Relaxed surfaces of SrNb2O6 (P21/c)

Miller indices refer to the conventional cell with roughly a = 7.7 Å, b = 5.6 Å, c = 11.0 Å, beta = 90.4°. A slab's termination, or an adsorbate's site, needn't be the most stable one. Unless it was free, the lattice is the bulk crystal's, which may come from another functional.

A (012) slab (24 Nb, 72 O and 12 Sr atoms), relaxed in r2SCAN:
108
Lattice="7.717 0 0 -0.0608 15.7315 0 0 0 26.7149" pbc="T T F"
O 1.917 1.523 7.626
O 0.171 14.948 7.652
O 3.548 14.936 7.669
O 5.744 13.293 7.897
O 5.771 1.001 7.96
Sr 1.909 4.289 8.117
Nb 0.032 0.968 8.2
Nb 3.771 0.963 8.201
O 3.999 11.243 8.53
O 7.469 11.251 8.528
O 1.878 12.918 8.521
Nb 3.958 13.08 8.513
Nb 7.652 13.08 8.527
O 0.361 6.172 8.589
O 3.43 6.185 8.583
O 3.965 3.008 8.73
O 7.581 3.007 8.729
Sr 5.757 9.682 9.502
Sr 1.889 10.384 9.632
O 0.208 0.758 10.006
O 3.615 0.755 10.01
O 5.755 6.902 10.149
Nb 0 6.666 10.249
Nb 3.758 6.667 10.253
O 0.199 8.608 10.333
O 3.597 8.612 10.338
O 4.217 13.556 10.287
O 7.305 13.579 10.276
O 1.912 3.162 10.485
Nb 3.924 3.028 10.632
Nb 7.656 3.03 10.637
O 5.772 2.403 10.851
O 1.9 6.358 10.914
O 4.213 4.783 11.1
O 7.321 4.777 11.108
Sr 5.719 15.58 11.058
O 0.317 10.982 11.618
O 3.435 10.979 11.634
O 1.865 13.318 11.78
Sr 1.919 0.202 11.876
O 5.749 9.485 11.978
Nb 7.597 12.718 12.128
Nb 3.634 12.761 12.105
O 5.733 12.519 12.313
O 0.283 2.145 12.448
O 3.539 2.151 12.443
Nb 3.924 9.071 12.441
O 7.428 7.23 12.545
Nb -0.001 9.059 12.456
O 4.083 7.232 12.554
O 1.892 8.919 12.67
O 4.037 14.832 12.709
O 7.404 14.828 12.706
Sr 5.757 5.464 13.224
Sr 1.899 6.279 13.491
O 5.764 2.824 14.044
O 0.191 12.647 14.009
O 3.559 12.643 14.006
O 0.228 4.513 14.17
O 3.573 4.512 14.161
Nb 3.732 2.672 14.273
Nb 7.657 2.684 14.259
O 4.117 9.593 14.272
O 7.373 9.599 14.267
O 1.862 14.956 14.402
Nb 3.962 14.714 14.61
Nb -0.002 14.757 14.586
O 1.907 2.259 14.737
Sr 5.737 11.542 14.839
O 5.73 14.157 14.935
O 4.221 0.765 15.081
O 7.339 0.762 15.097
O 0.336 6.967 15.606
O 3.443 6.961 15.615
Sr 1.876 11.895 15.657
O 5.756 5.386 15.801
O 1.884 9.34 15.864
Nb 0 8.714 16.078
Nb 3.732 8.715 16.082
O 5.744 8.582 16.23
O 4.059 3.132 16.377
O 7.457 3.136 16.382
O 0.291 13.896 16.438
O 3.378 13.919 16.428
Nb 3.898 5.076 16.462
Nb 7.657 5.078 16.466
O 1.901 4.841 16.565
O 4.041 10.988 16.705
O 7.448 10.986 16.709
Sr 5.768 1.359 17.083
Sr 1.899 2.062 17.213
O 0.075 8.736 17.985
O 3.691 8.736 17.985
O 4.226 5.558 18.132
O 7.295 5.572 18.126
O 0.187 0.493 18.187
O 3.657 0.5 18.185
Nb 3.637 14.396 18.202
Nb 7.66 14.396 18.187
O 5.718 14.557 18.194
Nb 3.885 10.781 18.514
Nb 7.624 10.776 18.515
Sr 5.747 7.455 18.598
O 1.885 10.742 18.755
O 1.851 14.182 18.818
O 4.047 12.539 19.045
O 5.74 10.22 19.089
O 7.425 12.527 19.063

A (101) slab (16 Nb, 48 O and 8 Sr atoms), relaxed in r2SCAN:
72
Lattice="5.6007 0 0 0 13.5093 0 0 0 28.119" pbc="T T F"
O 0.126 3.831 7.521
O 1.878 10.918 7.997
O 3.468 0.238 8.424
O 0.905 6.88 8.507
O 4.579 9.028 8.638
Nb 5.393 3.008 8.999
Sr 5.598 12.549 9.006
O 0.868 1.414 9.066
Nb 2.966 10.025 9.082
O 3.479 2.875 9.308
Sr 2.496 5.29 9.525
Nb 0.128 7.872 9.732
Nb 2.744 1.077 9.808
O 1.878 8.91 10.082
O 3.725 11.299 10.17
O 0.334 4.235 10.28
O 4.334 6.735 10.455
O 1.661 13.059 10.768
O 4.077 0.386 11.032
O 1.179 6.646 11.234
O 5.265 9.2 11.546
O 2.004 2.227 11.63
O 3.597 4.554 11.88
Nb 5.388 5.545 11.948
Nb 3.008 12.275 11.957
Sr 2.979 8.102 12.294
O 2.024 10.686 12.397
O 4.844 11.8 12.6
Sr 0.227 0.719 12.769
Nb 2.582 3.347 12.948
O 0.808 4.367 13.026
Nb 0.156 10.17 13.025
O 4.824 6.678 13.289
O 2.578 13.282 13.429
O 4.024 2.286 13.687
O 1.216 8.617 13.978
O 4.384 9.336 14.142
O 1.576 2.157 14.432
O 3.023 4.67 14.69
O 0.777 11.274 14.83
O 4.793 0.076 15.093
Nb 5.445 7.782 15.094
Nb 3.019 1.096 15.171
Sr 5.374 3.724 15.35
O 0.757 6.152 15.519
O 3.577 7.266 15.722
Sr 2.621 9.85 15.825
Nb 2.593 5.678 16.162
Nb 0.213 12.408 16.171
O 2.004 13.398 16.239
O 3.596 2.216 16.489
O 0.336 8.752 16.573
O 4.422 11.306 16.885
O 1.524 4.057 17.087
O 3.939 4.893 17.351
O 1.266 11.217 17.664
O 5.267 0.208 17.839
O 1.875 6.654 17.949
O 3.722 9.042 18.037
Nb 2.857 3.366 18.311
Nb 5.473 10.08 18.387
Sr 3.105 12.662 18.594
O 2.121 1.568 18.811
Nb 2.634 7.927 19.037
Nb 0.208 1.435 19.12
O 4.732 3.029 19.053
Sr 0.003 5.403 19.113
O 1.022 8.924 19.481
O 4.695 11.072 19.612
O 2.133 4.205 19.695
O 3.723 7.034 20.122
O 5.475 0.612 20.598

A (011) slab (24 Nb, 72 O and 12 Sr atoms), relaxed in r2SCAN:
108
Lattice="7.717 0 0 -0.0608 12.3845 0 0 0 30.3461" pbc="T T F"
O 0.313 4.996 8.049
O 3.529 5.007 8.046
Sr 1.91 9.242 8.092
Sr 1.937 3.174 8.302
O 1.952 0.378 8.577
O 0.199 7.834 8.927
O 3.623 7.839 8.931
O 5.719 12.359 9.095
O 7.607 2.096 9.239
O 0.264 10.615 9.239
O 3.996 2.111 9.261
O 3.545 10.599 9.272
Nb 3.756 0.082 9.359
Nb 7.698 0.069 9.359
Nb 0.005 6.009 9.472
Nb 3.819 6.012 9.478
O 5.774 6.029 9.584
O 1.918 5.867 10.164
O 5.782 9.279 10.217
Nb -0.042 8.985 10.717
Nb 3.989 8.989 10.684
O 1.899 9.035 10.782
O 1.922 2.701 10.875
O 4.136 4.488 11.009
O 7.424 4.483 11.003
O 0.178 0.325 11.145
Nb 3.949 2.683 11.112
Nb 7.701 2.686 11.097
O 3.608 0.332 11.151
O 5.784 2.156 11.471
O 4.067 7.304 11.463
O 7.491 7.303 11.471
O 4.141 10.009 12.311
O 7.362 10.024 12.305
Sr 5.711 12.062 12.434
Sr 5.776 5.807 12.58
Sr 1.918 6.619 12.597
Sr 1.911 0.3 13.107
O 0.318 2.404 13.065
O 3.5 2.409 13.065
O 1.863 10.21 13.842
O 0.241 5.231 13.959
O 3.571 5.229 13.956
O 4.022 11.945 14.227
O 7.405 11.942 14.23
O 5.757 3.589 14.252
Nb 3.638 9.793 14.254
Nb 7.596 9.759 14.289
O 0.341 7.924 14.411
O 3.414 7.922 14.424
Nb 7.566 3.45 14.61
O 5.734 9.606 14.55
Nb 3.654 3.435 14.671
O 5.763 6.565 15.12
O 1.893 3.286 15.226
Nb 0.09 6.402 15.736
Nb 4.002 6.417 15.675
O 1.922 0.245 15.796
O 4.242 1.929 15.922
O 7.315 1.928 15.935
Nb 0.061 0.093 16.057
Nb 4.018 0.059 16.092
O 1.9 6.262 16.094
O 0.19 10.294 16.116
O 3.574 10.292 16.12
O 4.085 4.622 16.39
O 7.415 4.62 16.387
O 5.733 12.026 16.504
Sr 5.745 9.551 17.239
O 4.157 7.442 17.281
O 7.338 7.448 17.281
Sr 5.739 3.233 17.749
Sr 1.88 4.044 17.766
Sr 1.884 10.174 17.912
O 0.233 12.213 18.041
O 3.454 12.227 18.035
O 0.165 2.549 18.876
O 3.589 2.547 18.883
O 1.872 7.696 18.875
Nb 3.707 7.168 19.234
Nb 7.672 7.165 19.249
O 4.048 9.519 19.195
O 7.478 9.527 19.201
O 0.233 5.369 19.343
O 3.52 5.363 19.337
O 5.734 7.151 19.471
O 5.758 0.817 19.564
Nb 7.699 0.867 19.629
Nb 3.667 0.863 19.663
O 1.874 0.573 20.13
O 5.738 3.985 20.182
O 1.882 3.822 20.762
Nb 3.838 3.84 20.868
Nb 7.651 3.843 20.874
Nb -0.042 9.783 20.987
Nb 3.9 9.77 20.987
O 3.66 7.741 21.085
O 0.049 7.755 21.107
O 4.05 11.637 21.074
O 7.332 11.621 21.107
O 1.877 9.877 21.251
O 4.033 2.013 21.415
O 7.457 2.018 21.419
O 5.704 9.474 21.769
Sr 5.719 6.678 22.044
Sr 5.746 0.61 22.254
O 4.127 4.844 22.3
O 7.343 4.855 22.297
